Relaxed structures from a DFT study of an adatom of Bi on free-standing monolayer 1T-SnSe2

They can include metastable forms and reference structures, such as a clean host or a free molecule. Learned potentials proposed many of the starting structures, and made any amorphous part.

A slab (BiSe72Sn36, charge +1, net moment 2 μB), relaxed in r2SCAN+rVV10:
109
Lattice="22.8928 0 0 -11.4464 19.8258 0 0 0 19" pbc="T T F"
Se 7.718 4.447 6.99
Se 19.002 4.444 7.014
Se 13.357 14.22 7.008
Se 9.53 1.089 7.117
Se 13.361 1.083 7.126
Se 17.172 1.087 7.131
Se 11.47 4.399 7.067
Se 15.251 4.391 7.075
Se -1.899 7.716 7.118
Se 5.708 7.721 7.113
Se 9.551 7.732 7.068
Se 13.354 7.711 7.059
Se 17.172 7.726 7.073
Se -3.801 11.017 7.124
Se 7.621 11.023 7.126
Se 11.435 10.994 7.078
Se 15.275 10.997 7.076
Se -5.722 14.331 7.126
Se 9.524 14.331 7.134
Se 5.678 1.085 7.186
Se 21.045 1.073 7.214
Se 0.05 4.363 7.201
Se 3.772 4.371 7.195
Se 1.917 7.698 7.158
Se 0.008 11.018 7.156
Se 3.81 11.015 7.156
Se -1.897 14.326 7.16
Se 1.905 14.321 7.173
Se 5.722 14.325 7.166
Se -3.833 17.627 7.167
Se -0.001 17.605 7.161
Se 3.818 17.611 7.167
Se 7.649 17.617 7.181
Se -7.643 17.66 7.196
Se 11.451 17.67 7.216
Se 1.88 1.119 7.397
Sn 5.907 3.404 8.518
Sn 13.357 16.308 8.537
Sn 9.596 3.306 8.649
Sn 20.815 3.4 8.55
Sn 11.459 6.613 8.642
Sn 15.255 6.611 8.648
Sn 7.663 6.652 8.648
Sn 13.356 9.896 8.648
Sn 13.357 3.3 8.676
Sn 17.121 3.303 8.664
Sn -3.839 6.649 8.659
Sn -0.012 6.645 8.734
Sn 3.836 6.648 8.731
Sn -5.72 9.909 8.678
Sn -1.905 9.925 8.713
Sn 1.91 9.925 8.74
Sn 5.726 9.926 8.714
Sn 9.54 9.91 8.68
Sn -3.804 13.21 8.719
Sn 0.003 13.219 8.748
Sn 7.62 13.207 8.726
Sn 11.424 13.165 8.669
Sn 15.286 13.165 8.664
Sn -5.703 16.491 8.744
Sn -1.9 16.515 8.749
Sn -3.781 19.82 8.736
Sn 0.011 19.817 8.716
Sn 3.805 19.815 8.724
Sn 1.911 3.379 8.837
Sn 3.813 13.218 8.75
Sn 1.907 16.516 8.753
Sn 5.714 16.512 8.757
Sn 9.514 16.482 8.758
Sn -7.57 19.789 8.828
Sn 7.593 19.815 8.755
Sn 11.385 19.782 8.851
Se 7.633 2.25 10.233
Se -1.944 5.49 10.248
Se 5.758 5.48 10.233
Se 9.549 5.502 10.214
Se 13.351 5.51 10.233
Se 17.174 5.504 10.225
Se 11.457 8.801 10.235
Se 15.256 8.808 10.236
Se 13.363 12.098 10.229
Se -7.667 15.395 10.249
Se 11.444 2.221 10.269
Se 15.264 2.214 10.276
Se 19.074 2.248 10.256
Se -3.82 8.801 10.271
Se -0.011 8.817 10.316
Se 3.835 8.813 10.315
Se 7.64 8.802 10.269
Se -5.737 12.103 10.276
Se -1.909 12.105 10.311
Se 1.905 12.109 10.33
Se 5.735 12.102 10.315
Se 9.548 12.101 10.281
Se -3.825 15.41 10.324
Se -0.002 15.419 10.333
Se 3.814 15.42 10.337
Se 7.636 15.398 10.335
Se 11.487 15.401 10.257
Se -1.906 18.737 10.32
Se 1.91 18.728 10.316
Se 5.709 18.73 10.333
Se 1.921 5.549 10.357
Se -5.672 18.694 10.365
Se 9.507 18.69 10.378
Se -0.025 2.226 10.529
Se 3.836 2.254 10.537
Se -9.564 18.688 10.552
Bi 1.921 1.105 12.01

A slab (BiSe72Sn36, charge +1), relaxed in HSE06:
109
Lattice="22.9362 0 0 -11.4681 19.8634 0 0 0 19" pbc="T T F"
Se 9.553 1.106 7.5
Se 13.385 1.106 7.501
Se 7.642 4.412 7.509
Se 11.469 4.413 7.492
Se 15.296 4.411 7.511
Se -1.901 7.718 7.524
Se 1.901 7.718 7.523
Se 5.734 7.72 7.499
Se 9.556 7.726 7.492
Se 13.381 7.725 7.493
Se 17.203 7.719 7.501
Se -3.822 11.035 7.487
Se 0 11.032 7.492
Se 3.823 11.036 7.487
Se 7.65 11.038 7.5
Se 11.468 11.04 7.509
Se 15.287 11.038 7.5
Se -1.914 14.348 7.492
Se 1.915 14.348 7.492
Se -5.734 14.358 7.522
Se 5.735 14.359 7.523
Se -3.833 17.651 7.522
Se 0.001 17.656 7.487
Se 3.834 17.651 7.524
Se 5.717 1.103 7.576
Se 17.219 1.103 7.58
Se 2.024 1.169 7.618
Se 20.912 1.169 7.62
Se 3.814 4.4 7.577
Se 19.123 4.4 7.579
Se 9.564 14.361 7.578
Se 13.372 14.361 7.577
Se 11.468 17.527 7.618
Se 0 4.396 7.653
Se -7.661 17.666 7.651
Se 7.661 17.666 7.653
Sn 0 0 8.64
Sn 0 13.242 9.05
Sn 5.77 3.332 9.115
Sn 9.567 3.318 9.066
Sn 13.37 3.318 9.068
Sn 17.167 3.331 9.118
Sn 7.657 6.626 9.066
Sn 11.468 6.621 9.056
Sn 15.28 6.626 9.068
Sn -3.842 6.664 9.092
Sn 0 6.671 9.126
Sn 3.842 6.664 9.09
Sn -5.73 9.934 9.055
Sn -1.913 9.945 9.06
Sn 1.914 9.945 9.059
Sn 5.731 9.934 9.054
Sn 9.558 9.92 9.066
Sn 13.379 9.92 9.067
Sn -7.618 13.204 9.09
Sn -3.812 13.234 9.059
Sn 3.813 13.234 9.059
Sn 7.618 13.204 9.091
Sn 11.468 13.201 9.116
Sn -5.691 16.528 9.125
Sn -1.899 16.548 9.058
Sn 1.899 16.548 9.06
Sn 5.691 16.528 9.127
Sn -3.776 19.859 9.09
Sn 0 19.86 9.055
Sn 3.776 19.859 9.092
Sn -1.956 3.409 9.233
Sn 1.956 3.409 9.231
Sn -9.494 16.466 9.231
Sn 9.494 16.465 9.232
Sn -7.539 19.853 9.231
Sn 7.539 19.853 9.234
Se 11.468 2.204 10.624
Se 9.564 5.522 10.625
Se 13.372 5.522 10.626
Se 7.643 8.83 10.623
Se 11.468 8.82 10.625
Se 15.294 8.83 10.624
Se -3.833 8.863 10.636
Se 3.834 8.863 10.635
Se -5.709 12.113 10.635
Se -1.906 12.142 10.622
Se 1.907 12.142 10.622
Se 5.71 12.112 10.635
Se 0 15.444 10.622
Se -1.876 18.752 10.635
Se 1.876 18.752 10.636
Se 3.848 2.222 10.736
Se 7.672 2.216 10.653
Se 15.264 2.216 10.656
Se 19.09 2.221 10.739
Se 5.755 5.536 10.653
Se 17.182 5.537 10.656
Se -1.96 5.628 10.714
Se 1.961 5.627 10.712
Se 0.001 8.871 10.651
Se 9.551 12.111 10.654
Se 13.386 12.112 10.654
Se -7.575 15.352 10.711
Se -3.786 15.429 10.65
Se 3.786 15.428 10.652
Se 7.575 15.352 10.713
Se 11.469 15.421 10.737
Se -5.614 18.748 10.711
Se 5.615 18.747 10.714
Se 0.001 2.762 11.007
Se -9.077 18.483 11.006
Se 9.077 18.482 11.008
Bi 0.001 0 11.513

A slab (BiSe72Sn36, net moment 1 μB), relaxed in HSE06:
109
Lattice="22.9362 0 0 -11.4681 19.8634 0 0 0 19" pbc="T T F"
Se 9.552 1.107 7.489
Se 13.393 1.101 7.496
Se 7.645 4.415 7.509
Se 11.464 4.421 7.495
Se 15.306 4.416 7.519
Se -1.905 7.718 7.531
Se 1.904 7.713 7.528
Se 5.733 7.723 7.509
Se 9.56 7.723 7.507
Se 13.38 7.729 7.51
Se 17.204 7.714 7.513
Se -3.815 11.033 7.491
Se -0.005 11.035 7.492
Se 3.835 11.038 7.496
Se 7.648 11.045 7.522
Se 11.477 11.043 7.537
Se 15.279 11.039 7.518
Se -1.908 14.334 7.483
Se 1.919 14.346 7.491
Se -5.738 14.352 7.528
Se 5.746 14.35 7.54
Se -3.839 17.65 7.513
Se 0.014 17.655 7.475
Se 3.836 17.656 7.528
Se 5.718 1.089 7.573
Se 17.222 1.105 7.589
Se 2.02 1.167 7.633
Se 20.917 1.159 7.627
Se 3.801 4.407 7.581
Se 19.113 4.41 7.586
Se 13.378 14.344 7.596
Se 9.566 14.36 7.608
Se 11.46 17.529 7.638
Se 0.016 4.401 7.657
Se -7.648 17.664 7.655
Se 7.681 17.665 7.669
Sn -0.001 -0.001 8.656
Sn 0.002 13.242 9.044
Sn -1.897 16.546 9.046
Sn 0.001 19.858 9.043
Sn 5.764 3.326 9.116
Sn 9.564 3.315 9.061
Sn 13.371 3.317 9.069
Sn 17.17 3.332 9.13
Sn 7.654 6.623 9.075
Sn 11.467 6.62 9.068
Sn 15.281 6.626 9.083
Sn -3.841 6.665 9.102
Sn 0 6.668 9.135
Sn 3.84 6.662 9.096
Sn -5.729 9.933 9.069
Sn -1.912 9.944 9.063
Sn 1.914 9.944 9.063
Sn 5.731 9.933 9.07
Sn 9.559 9.92 9.092
Sn 13.379 9.919 9.091
Sn -7.616 13.203 9.107
Sn -3.81 13.232 9.059
Sn 3.816 13.236 9.067
Sn 7.621 13.206 9.117
Sn 11.472 13.203 9.148
Sn -5.69 16.526 9.125
Sn 1.904 16.548 9.054
Sn 5.7 16.532 9.145
Sn -3.777 19.856 9.078
Sn 3.78 19.859 9.094
Sn -1.956 3.411 9.241
Sn 1.953 3.408 9.245
Sn -9.489 16.462 9.249
Sn -7.538 19.848 9.24
Sn 7.543 19.855 9.249
Sn 9.499 16.467 9.261
Se 7.681 2.204 10.647
Se 11.457 2.198 10.618
Se 9.564 5.514 10.629
Se 13.366 5.525 10.636
Se 7.633 8.822 10.64
Se 11.474 8.808 10.647
Se 15.288 8.825 10.644
Se -3.825 8.859 10.646
Se 3.836 8.856 10.644
Se -5.706 12.12 10.647
Se -1.901 12.143 10.621
Se 1.901 12.15 10.625
Se -3.787 15.426 10.647
Se 0.006 15.44 10.614
Se -1.878 18.757 10.622
Se 1.874 18.752 10.629
Se 3.84 2.22 10.748
Se 15.266 2.211 10.661
Se 5.75 5.54 10.659
Se 17.183 5.537 10.667
Se -1.965 5.64 10.725
Se 1.966 5.629 10.722
Se -0.008 8.871 10.658
Se 5.708 12.11 10.652
Se 9.548 12.114 10.684
Se 13.395 12.108 10.679
Se -7.555 15.345 10.726
Se 7.586 15.346 10.74
Se 3.774 15.428 10.659
Se -5.602 18.744 10.71
Se 5.609 18.763 10.728
Se 19.073 2.225 10.754
Se 11.461 15.415 10.767
Se 0.003 2.761 11.022
Se -9.068 18.482 11.036
Se 9.092 18.493 11.019
Bi 0.034 0.006 11.525

A slab (BiSe72Sn36, net moment 1 μB), relaxed in HSE06:
109
Lattice="22.9362 0 0 -11.4681 19.8634 0 0 0 19" pbc="T T F"
Se 19.015 4.479 7.018
Se 13.382 14.231 7.017
Se 13.376 1.091 7.149
Se 17.21 1.105 7.119
Se 21.036 1.107 7.139
Se 15.254 4.417 7.112
Se 13.363 7.716 7.122
Se 17.184 7.745 7.116
Se 7.632 11.041 7.148
Se 11.45 11.006 7.111
Se 15.298 11.013 7.115
Se 5.727 14.353 7.148
Se 9.561 14.354 7.118
Se 3.824 17.65 7.147
Se 7.66 17.668 7.131
Se 11.477 17.669 7.14
Se 5.728 0.993 7.228
Se 9.566 1.096 7.179
Se 0.039 4.415 7.221
Se 7.655 4.422 7.169
Se 11.445 4.405 7.156
Se 3.723 4.468 7.228
Se -1.899 7.744 7.151
Se 1.907 7.734 7.2
Se 5.731 7.738 7.179
Se 9.535 7.711 7.156
Se -3.812 11.045 7.155
Se 0.004 11.049 7.173
Se 3.826 11.05 7.17
Se -1.901 14.346 7.173
Se -5.714 14.351 7.151
Se 1.917 14.351 7.168
Se -7.63 17.695 7.222
Se -3.82 17.652 7.2
Se 0.012 17.656 7.169
Se 1.999 1.157 7.355
Sn 20.854 3.414 8.504
Sn 13.381 16.355 8.503
Sn 19.101 0.001 8.694
Sn 5.799 3.35 8.732
Sn 9.566 3.299 8.748
Sn 13.366 3.305 8.71
Sn 17.15 3.314 8.657
Sn 7.638 6.638 8.748
Sn 11.455 6.616 8.713
Sn 15.272 6.625 8.68
Sn -3.847 6.668 8.675
Sn -5.735 9.933 8.704
Sn 1.912 9.949 8.748
Sn 5.732 9.947 8.732
Sn 9.543 9.926 8.71
Sn 13.371 9.916 8.679
Sn -1.909 9.951 8.727
Sn -7.62 13.201 8.675
Sn -3.807 13.239 8.726
Sn 0.007 13.248 8.737
Sn 3.826 13.25 8.726
Sn 7.64 13.245 8.702
Sn 11.443 13.198 8.657
Sn -1.898 16.548 8.747
Sn 9.548 16.546 8.692
Sn 1.918 16.555 8.726
Sn 5.738 16.557 8.707
Sn 11.438 19.848 8.734
Sn 0.01 19.857 8.731
Sn 3.82 19.861 8.703
Sn 1.93 3.4 8.838
Sn -0.01 6.669 8.759
Sn 3.837 6.661 8.781
Sn -5.7 16.524 8.758
Sn -7.562 19.84 8.839
Sn -3.783 19.86 8.781
Se 19.123 2.252 10.197
Se -1.956 5.506 10.23
Se 17.194 5.514 10.22
Se 15.28 8.824 10.249
Se 13.369 12.138 10.22
Se -7.683 15.422 10.229
Se 11.51 15.438 10.196
Se 7.738 2.18 10.344
Se 11.49 2.207 10.295
Se 15.31 2.219 10.263
Se 9.56 5.522 10.292
Se 13.387 5.527 10.262
Se 5.756 5.615 10.344
Se -3.834 8.826 10.274
Se -0.035 8.847 10.32
Se 7.655 8.849 10.295
Se 11.478 8.834 10.261
Se 3.831 8.864 10.321
Se -5.744 12.135 10.273
Se -1.917 12.14 10.301
Se 1.916 12.158 10.304
Se 5.74 12.156 10.288
Se 9.575 12.153 10.262
Se -3.827 15.413 10.319
Se 0.016 15.447 10.304
Se 3.836 15.459 10.285
Se 7.672 15.455 10.267
Se 9.497 18.728 10.296
Se -1.878 18.753 10.32
Se 1.927 18.761 10.288
Se 5.752 18.783 10.268
Se 1.888 5.6 10.364
Se -5.677 18.703 10.364
Se 3.859 2.233 10.514
Se 0.019 2.302 10.494
Se -9.465 18.734 10.497
Bi 1.813 1.05 11.983

A slab (BiSe72Sn36, net moment 3 μB), relaxed in HSE06:
109
Lattice="22.9362 0 0 -11.4681 19.8634 0 0 0 19" pbc="T T F"
Se 7.726 4.463 7.005
Se 19.039 4.457 7.027
Se 13.377 14.253 7.007
Se 9.55 1.092 7.126
Se 13.38 1.097 7.134
Se 17.208 1.092 7.139
Se 11.493 4.407 7.086
Se 15.271 4.407 7.094
Se -1.899 7.725 7.137
Se 5.718 7.727 7.128
Se 9.562 7.75 7.084
Se 13.381 7.724 7.075
Se 17.198 7.746 7.093
Se -3.817 11.039 7.133
Se 7.637 11.041 7.13
Se 11.449 11.019 7.085
Se 15.309 11.017 7.086
Se -5.728 14.358 7.126
Se 9.547 14.359 7.13
Se 5.684 1.092 7.211
Se 21.066 1.088 7.224
Se 0.034 4.386 7.223
Se 3.784 4.382 7.216
Se 1.908 7.719 7.172
Se 0.011 11.036 7.157
Se 3.808 11.037 7.155
Se 1.91 14.347 7.162
Se -1.906 14.357 7.153
Se 5.725 14.358 7.156
Se -0.007 17.646 7.154
Se 3.828 17.647 7.158
Se -7.66 17.705 7.212
Se -3.831 17.661 7.165
Se 7.649 17.662 7.175
Se 11.476 17.706 7.218
Se 1.906 1.106 7.405
Sn 5.913 3.416 8.515
Sn 20.851 3.411 8.544
Sn 13.378 16.346 8.518
Sn 11.477 6.627 8.646
Sn 13.379 9.922 8.647
Sn 9.607 3.312 8.654
Sn 13.379 3.309 8.68
Sn 17.153 3.312 8.669
Sn 15.282 6.627 8.653
Sn -3.848 6.664 8.669
Sn -0.012 6.655 8.744
Sn 3.832 6.655 8.737
Sn 7.67 6.666 8.654
Sn -5.733 9.933 8.679
Sn -1.911 9.944 8.709
Sn 1.91 9.942 8.73
Sn 5.731 9.945 8.704
Sn 9.554 9.934 8.674
Sn -7.622 13.198 8.655
Sn -3.814 13.239 8.704
Sn 0 13.245 8.725
Sn 3.819 13.244 8.725
Sn 7.633 13.239 8.706
Sn 11.442 13.199 8.656
Sn -5.715 16.529 8.732
Sn -1.906 16.55 8.725
Sn 5.724 16.549 8.732
Sn 9.532 16.528 8.739
Sn 1.909 16.552 8.726
Sn -3.792 19.859 8.731
Sn 0.007 19.857 8.705
Sn 3.812 19.857 8.711
Sn 7.61 19.857 8.746
Sn 1.909 3.378 8.857
Sn -7.593 19.833 8.852
Sn 11.409 19.832 8.859
Se 7.635 2.258 10.22
Se 19.114 2.252 10.24
Se -1.949 5.495 10.239
Se 5.773 5.487 10.221
Se 9.561 5.522 10.205
Se 13.376 5.522 10.223
Se 17.193 5.523 10.218
Se 11.469 8.828 10.219
Se 15.286 8.829 10.223
Se 13.378 12.133 10.206
Se -7.693 15.433 10.221
Se 11.513 15.431 10.224
Se 11.469 2.223 10.255
Se 15.282 2.222 10.262
Se -3.84 8.829 10.26
Se -0.011 8.839 10.299
Se 3.834 8.837 10.296
Se 7.66 8.825 10.252
Se -5.746 12.13 10.254
Se -1.918 12.139 10.284
Se 1.91 12.137 10.295
Se 5.737 12.136 10.283
Se 9.566 12.127 10.253
Se -3.825 15.439 10.291
Se 7.643 15.435 10.298
Se -0.007 15.453 10.293
Se 3.823 15.451 10.296
Se -1.903 18.767 10.292
Se 1.907 18.766 10.285
Se 5.719 18.764 10.302
Se 1.913 5.592 10.359
Se -5.673 18.725 10.351
Se 9.493 18.722 10.361
Se -0.04 2.23 10.561
Se 3.856 2.23 10.559
Se -9.56 18.719 10.56
Bi 1.914 1.103 11.995

A slab (BiSe72Sn36, charge -1), relaxed in r2SCAN+rVV10:
109
Lattice="22.8928 0 0 -11.4464 19.8258 0 0 0 19" pbc="T T F"
Se 9.536 1.082 7.495
Se 13.365 1.096 7.498
Se 3.829 4.409 7.549
Se 7.619 4.407 7.497
Se 11.467 4.409 7.486
Se 15.267 4.404 7.509
Se -1.897 7.691 7.51
Se 1.902 7.703 7.499
Se 5.731 7.687 7.475
Se 9.548 7.703 7.482
Se 13.362 7.69 7.49
Se 17.175 7.702 7.496
Se -3.829 11.028 7.482
Se 0.012 11.027 7.473
Se 3.806 11.025 7.461
Se 7.654 11.022 7.48
Se 11.441 11.026 7.505
Se 15.272 11.026 7.5
Se -5.726 14.314 7.528
Se -1.912 14.318 7.491
Se 1.908 14.302 7.479
Se 5.728 14.325 7.51
Se -3.815 17.626 7.525
Se -0.013 17.63 7.484
Se 3.838 17.624 7.518
Se 2.022 1.142 7.603
Se 5.714 1.092 7.571
Se 17.192 1.071 7.579
Se 20.876 1.16 7.629
Se -0.024 4.406 7.628
Se 19.11 4.404 7.573
Se 9.545 14.302 7.562
Se 13.353 14.323 7.578
Se 11.463 17.5 7.604
Se -7.662 17.645 7.643
Se 7.625 17.649 7.64
Sn -11.441 19.819 8.657
Sn 1.915 9.925 9.05
Sn 5.725 9.911 9.045
Sn 5.755 3.322 9.119
Sn 9.551 3.307 9.075
Sn 13.356 3.304 9.079
Sn 17.152 3.315 9.135
Sn -3.826 6.646 9.095
Sn 3.84 6.65 9.077
Sn 7.646 6.609 9.064
Sn 11.453 6.602 9.064
Sn 15.261 6.605 9.079
Sn 0.007 6.655 9.12
Sn -5.716 9.911 9.068
Sn -1.905 9.926 9.061
Sn 9.544 9.896 9.071
Sn 13.357 9.897 9.082
Sn -7.603 13.177 9.11
Sn -3.806 13.21 9.077
Sn 0.003 13.215 9.055
Sn 3.809 13.205 9.057
Sn 7.607 13.173 9.089
Sn 11.447 13.176 9.132
Sn -1.898 16.515 9.076
Sn 1.899 16.511 9.068
Sn 5.688 16.492 9.135
Sn -3.768 19.819 9.104
Sn 0.005 19.818 9.068
Sn 3.778 19.815 9.102
Sn 1.957 3.406 9.221
Sn -9.482 16.433 9.24
Sn 9.477 16.425 9.231
Sn -5.69 16.501 9.151
Sn -7.527 19.818 9.238
Sn -1.94 3.4 9.251
Sn 7.533 19.807 9.259
Se 9.551 5.526 10.645
Se 3.822 8.832 10.64
Se 7.643 8.797 10.638
Se -1.895 12.13 10.646
Se 1.907 12.115 10.634
Se 5.704 12.094 10.646
Se -0.007 15.399 10.648
Se 7.649 2.202 10.678
Se 11.464 2.187 10.651
Se 15.229 2.192 10.685
Se 5.745 5.533 10.663
Se 13.351 5.509 10.65
Se 17.163 5.544 10.683
Se -1.949 5.63 10.731
Se 1.967 5.647 10.719
Se -3.829 8.831 10.658
Se 0.022 8.845 10.663
Se 11.437 8.784 10.65
Se 15.282 8.797 10.653
Se -5.697 12.085 10.665
Se 9.528 12.081 10.674
Se 13.363 12.096 10.687
Se 7.547 15.296 10.733
Se -3.764 15.386 10.687
Se 3.793 15.378 10.673
Se -5.604 18.742 10.746
Se -1.87 18.72 10.663
Se 1.879 18.726 10.661
Se 5.6 18.707 10.742
Se 3.864 2.208 10.758
Se 19.078 2.2 10.785
Se -7.585 15.306 10.75
Se 11.462 15.368 10.767
Se 9.062 18.438 11.049
Se -9.086 18.464 11.009
Se 0.009 2.769 11.051
Bi 22.852 0.036 11.539

A slab (BiSe72Sn36, charge -1, net moment 2 μB), relaxed in r2SCAN+rVV10:
109
Lattice="22.8928 0 0 -11.4464 19.8258 0 0 0 19" pbc="T T F"
Se 9.528 1.1 7.491
Se 13.364 1.1 7.484
Se 7.624 4.4 7.509
Se 11.445 4.411 7.487
Se 15.27 4.401 7.498
Se -1.901 7.698 7.509
Se 1.908 7.697 7.515
Se 5.719 7.698 7.494
Se 9.545 7.704 7.489
Se 13.348 7.705 7.484
Se 17.177 7.7 7.485
Se -3.813 11.013 7.468
Se 0.002 11.018 7.475
Se 3.817 11.011 7.471
Se 7.637 11.02 7.488
Se 11.448 11.021 7.501
Se 15.259 11.022 7.486
Se -5.728 14.326 7.509
Se -1.901 14.314 7.474
Se 1.904 14.313 7.472
Se 5.732 14.323 7.506
Se -3.824 17.625 7.511
Se 0 17.622 7.468
Se 3.826 17.624 7.504
Se 5.721 1.096 7.57
Se 17.176 1.094 7.558
Se 2.018 1.164 7.609
Se 20.883 1.161 7.603
Se 0.005 4.389 7.634
Se 3.81 4.404 7.573
Se 19.088 4.404 7.56
Se 9.538 14.324 7.561
Se 13.36 14.324 7.562
Se 11.449 17.5 7.603
Se -7.64 17.63 7.631
Se 7.647 17.629 7.625
Sn 0.003 -0.002 8.65
Sn 0.002 13.216 9.046
Sn 5.753 3.319 9.135
Sn 9.547 3.309 9.078
Sn 13.348 3.309 9.071
Sn 17.143 3.319 9.12
Sn -3.832 6.648 9.09
Sn 3.835 6.648 9.101
Sn 7.641 6.611 9.08
Sn 11.448 6.607 9.066
Sn 15.255 6.611 9.07
Sn 0.002 6.65 9.133
Sn -5.718 9.914 9.054
Sn -1.907 9.923 9.058
Sn 1.91 9.923 9.061
Sn 5.721 9.913 9.06
Sn 9.542 9.902 9.075
Sn 13.355 9.903 9.072
Sn -7.602 13.179 9.091
Sn -3.804 13.209 9.057
Sn 3.807 13.209 9.056
Sn 7.606 13.18 9.09
Sn 11.448 13.183 9.124
Sn -5.684 16.498 9.131
Sn -1.895 16.515 9.058
Sn 1.899 16.515 9.054
Sn 5.687 16.498 9.123
Sn -3.769 19.819 9.097
Sn 0.002 19.82 9.056
Sn 3.773 19.82 9.086
Sn -1.95 3.399 9.232
Sn 1.953 3.4 9.242
Sn -9.474 16.434 9.231
Sn 9.479 16.434 9.231
Sn -7.523 19.813 9.236
Sn 7.527 19.814 9.228
Se 11.45 2.197 10.646
Se 13.343 5.514 10.646
Se -3.825 8.838 10.649
Se 7.63 8.814 10.65
Se 11.449 8.794 10.648
Se 15.268 8.812 10.643
Se -5.703 12.091 10.649
Se -1.894 12.122 10.634
Se 1.897 12.123 10.635
Se 0.003 15.405 10.633
Se 1.882 18.718 10.647
Se 7.663 2.198 10.682
Se 15.235 2.199 10.671
Se 5.738 5.533 10.684
Se 9.557 5.514 10.652
Se 17.158 5.531 10.671
Se -1.968 5.62 10.732
Se 1.967 5.622 10.739
Se 3.828 8.84 10.656
Se 0 8.856 10.67
Se 5.706 12.093 10.65
Se 9.524 12.092 10.674
Se 13.373 12.091 10.674
Se -7.56 15.308 10.731
Se 7.562 15.31 10.728
Se -3.774 15.395 10.668
Se 3.779 15.397 10.664
Se -5.591 18.716 10.735
Se -1.875 18.717 10.652
Se 5.595 18.717 10.726
Se 3.843 2.214 10.772
Se 19.051 2.217 10.761
Se 11.448 15.389 10.763
Se -0.003 2.746 11.033
Se -9.063 18.447 11.029
Se 9.066 18.451 11.027
Bi -11.445 19.823 11.532

A slab (BiSe72Sn36, charge -1), relaxed in r2SCAN+rVV10:
109
Lattice="22.8928 0 0 -11.4464 19.8258 0 0 0 19" pbc="T T F"
Se 18.99 4.443 7.044
Se 13.347 14.223 7.049
Se 7.665 4.421 7.099
Se 11.444 4.383 7.128
Se 15.237 4.398 7.12
Se 9.522 7.713 7.125
Se 13.354 7.707 7.114
Se 17.149 7.73 7.122
Se 11.432 10.991 7.118
Se 15.272 10.983 7.123
Se 9.544 14.331 7.15
Se 5.705 1.034 7.201
Se 9.557 1.087 7.159
Se 13.349 1.082 7.161
Se 17.186 1.095 7.151
Se 20.989 1.091 7.172
Se 0.03 4.405 7.206
Se 3.752 4.415 7.197
Se -1.892 7.728 7.154
Se 1.887 7.718 7.183
Se 5.724 7.727 7.152
Se -3.806 11.018 7.168
Se 0.001 11.014 7.185
Se 3.811 11.025 7.181
Se 7.615 11.015 7.155
Se -5.696 14.318 7.159
Se -1.905 14.317 7.189
Se 1.916 14.321 7.195
Se 5.704 14.327 7.18
Se -7.61 17.644 7.21
Se -3.815 17.595 7.191
Se 0.01 17.609 7.188
Se 3.815 17.598 7.183
Se 7.642 17.626 7.179
Se 11.442 17.625 7.174
Se 1.984 1.14 7.336
Sn 20.822 3.387 8.558
Sn 13.348 16.336 8.566
Sn 9.561 3.292 8.717
Sn 13.346 3.293 8.722
Sn 17.121 3.3 8.697
Sn 5.824 3.358 8.653
Sn 7.634 6.629 8.713
Sn 11.443 6.603 8.702
Sn 15.248 6.607 8.697
Sn 19.053 6.642 8.701
Sn 5.72 9.924 8.743
Sn 9.528 9.906 8.718
Sn 13.348 9.897 8.697
Sn 17.167 9.909 8.728
Sn 7.624 13.216 8.745
Sn 11.422 13.172 8.697
Sn 15.281 13.175 8.704
Sn 3.814 19.815 8.749
Sn 1.915 3.382 8.807
Sn -0.016 6.646 8.764
Sn 3.824 6.642 8.76
Sn -1.909 9.922 8.753
Sn 1.905 9.922 8.766
Sn -3.805 13.207 8.757
Sn 0.002 13.215 8.774
Sn 3.816 13.219 8.769
Sn -5.696 16.484 8.772
Sn -1.898 16.509 8.775
Sn 1.912 16.516 8.773
Sn 5.725 16.519 8.766
Sn 9.527 16.505 8.756
Sn -7.556 19.787 8.81
Sn -3.779 19.81 8.768
Sn 0.01 19.812 8.751
Sn 7.614 19.818 8.756
Sn 11.402 19.796 8.781
Se 7.676 2.211 10.312
Se 11.446 2.208 10.311
Se 15.264 2.224 10.312
Se 19.073 2.241 10.267
Se -1.933 5.488 10.276
Se 5.755 5.539 10.308
Se 9.529 5.499 10.279
Se 13.357 5.505 10.283
Se 17.149 5.496 10.267
Se -3.828 8.805 10.315
Se -0.024 8.813 10.35
Se 3.828 8.827 10.341
Se 7.636 8.803 10.306
Se 11.449 8.81 10.282
Se 15.248 8.8 10.284
Se -5.732 12.101 10.317
Se -1.924 12.101 10.347
Se 5.718 12.106 10.336
Se 9.56 12.101 10.308
Se 13.337 12.098 10.269
Se -7.656 15.4 10.283
Se 7.65 15.419 10.341
Se 11.477 15.39 10.27
Se -1.884 18.723 10.35
Se 1.901 18.719 10.342
Se 5.736 18.737 10.342
Se 1.891 5.56 10.366
Se 1.916 12.112 10.352
Se -3.822 15.392 10.357
Se 0.006 15.421 10.357
Se 3.821 15.418 10.351
Se -5.683 18.68 10.373
Se 9.465 18.679 10.376
Se 3.873 2.234 10.48
Se 0 2.306 10.518
Se -9.446 18.669 10.521
Bi 1.867 1.077 11.956
